Relaxed structures: In0.4375Ga0.5625As0.3125Sb0.6875/In0.1875Al0.0625Ga0.75Sb on In0.375Al0.625Sb(001)

Each layer is strained to the substrate's lattice, and an alloy is one quasirandom cell.

Bulk In0.4375Ga0.5625As0.3125Sb0.6875, strained in its (001) plane (5 As, 9 Ga, 7 In and 11 Sb atoms), relaxed in r2SCAN+rVV10:
32
Lattice="8.9095 0 0 0 8.9095 0 0 0 11.9891" pbc="T T T"
In 0.04 8.884 0.622
Ga 4.419 0.078 0.702
Ga 8.861 4.476 0.711
Ga 4.529 4.397 0.782
As 6.702 4.53 2.064
Sb 2.227 4.436 2.164
Sb 6.609 8.824 2.199
Sb 2.301 0.024 2.287
Ga 6.663 6.509 3.593
Ga 2.233 2.283 3.701
In 6.681 2.38 3.651
Ga 2.247 6.632 3.658
Sb 0.003 6.565 5.105
Sb 4.451 6.551 5.139
Sb 0.106 2.344 5.228
Sb 4.35 2.348 5.262
In 0.023 8.884 6.699
In 4.417 8.865 6.742
Ga 0.134 4.484 6.781
Ga 4.309 4.496 6.813
Sb 6.681 4.445 8.109
As 2.214 4.546 8.248
Sb 6.696 0.026 8.334
Sb 2.196 8.812 8.453
Ga 2.146 6.509 9.804
In 6.77 6.614 9.843
In 6.667 2.312 9.92
In 2.232 2.385 9.877
As 8.903 2.372 11.349
As 0.107 6.53 11.257
Sb 4.36 6.643 11.312
As 4.456 2.279 11.416

Bulk In0.1875Al0.0625Ga0.75Sb, strained in its (001) plane (1 Al, 12 Ga, 3 In and 16 Sb atoms), relaxed in r2SCAN+rVV10:
32
Lattice="8.9095 0 0 0 8.9095 0 0 0 12.1784" pbc="T T T"
In 0.015 0.01 0.743
Ga 4.434 0.019 0.742
Ga 0.021 4.434 0.731
Ga 4.442 4.437 0.739
Sb 6.674 4.37 2.182
Sb 6.587 0.093 2.282
Sb 2.246 4.452 2.259
Sb 2.317 0 2.356
Ga 2.261 2.255 3.803
Ga 6.646 2.263 3.801
Ga 2.274 6.653 3.801
In 6.651 6.656 3.802
Sb 8.907 2.306 5.24
Sb 0.097 6.601 5.314
Sb 4.453 2.245 5.355
Sb 4.372 6.674 5.432
In 0.011 0.017 6.867
Ga 4.434 0.02 6.886
Al 0.015 4.438 6.861
Ga 4.437 4.441 6.878
Sb 2.246 4.441 8.38
Sb 6.66 4.456 8.353
Sb 6.595 8.907 8.447
Sb 2.307 0.01 8.474
Ga 2.259 2.256 9.899
Ga 6.648 2.257 9.893
Ga 2.26 6.651 9.906
Ga 6.648 6.651 9.901
Sb 0.011 2.308 11.319
Sb 8.908 6.594 11.346
Sb 4.44 2.24 11.417
Sb 4.455 6.67 11.447

A superlattice of the two layers (1 Al, 6 As, 33 Ga, 14 In and 42 Sb atoms), relaxed in r2SCAN:
96
Lattice="8.9095 0 0 0 8.9095 0 0 0 36.2565" pbc="T T T"
In 0.013 0.009 0.683
Ga 4.435 0.019 0.696
Ga 4.532 4.457 0.737
Ga 8.841 4.461 0.696
Sb 2.227 4.436 2.136
As 6.688 4.532 2.06
Sb 6.59 8.823 2.242
Sb 2.312 0.024 2.286
Ga 6.665 6.503 3.607
Ga 2.254 2.287 3.691
In 6.664 2.387 3.662
Ga 2.243 6.628 3.654
Sb 4.447 6.542 5.14
Sb 0.006 6.56 5.107
Sb 0.112 2.35 5.206
Sb 4.348 2.353 5.277
In 0.027 8.89 6.687
In 4.422 8.861 6.743
Ga 0.138 4.479 6.777
Ga 4.309 4.497 6.82
Sb 6.686 4.443 8.105
As 2.213 4.542 8.242
Sb 6.706 0.028 8.331
Sb 2.195 8.812 8.445
Ga 2.146 6.504 9.79
In 6.777 6.611 9.836
In 6.674 2.317 9.922
In 2.232 2.385 9.869
As 0.115 6.521 11.247
Sb 4.359 6.639 11.292
As 4.454 2.284 11.407
As 0.003 2.38 11.353
In 0.054 8.878 12.583
Ga 4.413 0.074 12.662
Ga 8.87 4.483 12.715
Ga 4.532 4.403 12.765
As 6.695 4.538 14.058
Sb 6.615 8.809 14.119
Sb 2.247 4.445 14.179
Sb 2.304 0.01 14.26
In 6.681 2.339 15.574
Ga 6.648 6.542 15.565
Ga 2.245 2.262 15.677
Ga 2.267 6.644 15.682
Sb 8.888 6.575 17.074
Sb 4.384 2.241 17.214
Sb 0.086 2.318 17.163
Sb 4.482 6.651 17.181
Ga 4.431 4.448 18.692
Ga 0.034 4.463 18.7
In 0.004 8.884 18.683
Ga 4.443 8.908 18.676
Sb 6.671 4.373 20.125
Sb 6.584 0.089 20.225
Sb 2.251 4.475 20.228
Sb 2.317 8.885 20.288
Ga 2.261 2.249 21.73
Ga 6.644 2.264 21.737
In 6.646 6.654 21.749
Ga 2.277 6.657 21.769
Sb 8.908 2.305 23.173
Sb 4.45 2.24 23.288
Sb 0.091 6.602 23.262
Sb 4.376 6.676 23.386
In 0.006 0.021 24.806
Ga 4.434 0.023 24.827
Al 0.012 4.434 24.798
Ga 4.434 4.436 24.814
Sb 2.242 4.44 26.312
Sb 6.657 4.454 26.291
Sb 2.304 0.011 26.407
Sb 6.593 0 26.386
Ga 2.256 2.256 27.828
Ga 6.645 2.256 27.828
Ga 2.258 6.651 27.836
Ga 6.645 6.653 27.837
Sb 0.011 2.308 29.249
Sb 4.435 2.239 29.345
Sb 0.001 6.596 29.278
Sb 4.448 6.674 29.38
Ga 0.019 4.433 30.833
Ga 4.438 4.435 30.839
In 0.024 0.014 30.853
Ga 4.425 0.024 30.855
Sb 6.671 4.373 32.276
Sb 6.589 0.097 32.373
Sb 2.245 4.45 32.356
Sb 2.315 0.009 32.49
Ga 2.256 2.28 33.934
Ga 6.649 2.265 33.885
Ga 2.275 6.635 33.907
In 6.638 6.661 33.889
Sb 8.881 2.326 35.354
Sb 0.083 6.593 35.392
Sb 4.48 2.261 35.459
Sb 4.374 6.669 35.523
